Relaxed crystal structures

Mo3Ge2Si4 (Immm), relaxed in r2SCAN:
{"group": "Immm", "cell": {"a": 3.24, "b": 9.736, "c": 7.94}, "sites": [["Mo", "2a", 0, 0, 0], ["Mo", "4g", 0, 0.3297, 0], ["Ge", "4i", 0, 0, 0.3319], ["Si", "8l", 0, 0.3299, 0.3389]]}

Mo3Ge2Si4 (Fmmm), relaxed in r2SCAN:
{"group": "Fmmm", "cell": {"a": 4.588, "b": 13.757, "c": 7.939}, "sites": [["Mo", "4a", 0, 0, 0], ["Mo", "8h", 0, 0.3313, 0], ["Ge", "8i", 0, 0, 0.3344], ["Si", "16m", 0, 0.3314, 0.3376]]}

Mn3Al2Si4 (C2), relaxed in r2SCAN:
{"group": "C2", "cell": {"a": 7.595, "b": 4.382, "c": 6.393, "beta": 89.48}, "sites": [["Mn", "2b", 0, 0.5, 0.5], ["Mn", "4c", 0.2475, 0.2584, 0.8193], ["Si", "4c", 0.1664, 0.0136, 0.4925], ["Al", "4c", 0.5847, 0.2611, 0.8301], ["Si", "4c", 0.9146, 0.2657, 0.839]]}

V3Ge2Si4 (C222), relaxed in r2SCAN:
{"group": "C222", "cell": {"a": 4.613, "b": 7.993, "c": 6.408}, "sites": [["V", "2c", 0.5, 0, 0.5], ["V", "4k", 0.25, 0.25, 0.8392], ["Ge", "4h", 0, 0.1643, 0.5], ["Si", "8l", 0.2526, 0.5792, 0.8369]]}

Mo3Ge2Si4 (P4/nmm), relaxed in r2SCAN:
{"group": "P4/nmm", "origin": 2, "cell": {"a": 3.399, "c": 22.99}, "sites": [["Si", "2a", 0.75, 0.25, 0], ["Si", "4f", 0.75, 0.25, 0.3353], ["Si", "2c", 0.25, 0.25, 0.5321], ["Mo", "2c", 0.25, 0.25, 0.0823], ["Mo", "2c", 0.25, 0.25, 0.4181], ["Mo", "2c", 0.25, 0.25, 0.747], ["Ge", "2c", 0.25, 0.25, 0.2023], ["Ge", "2c", 0.25, 0.25, 0.867]]}
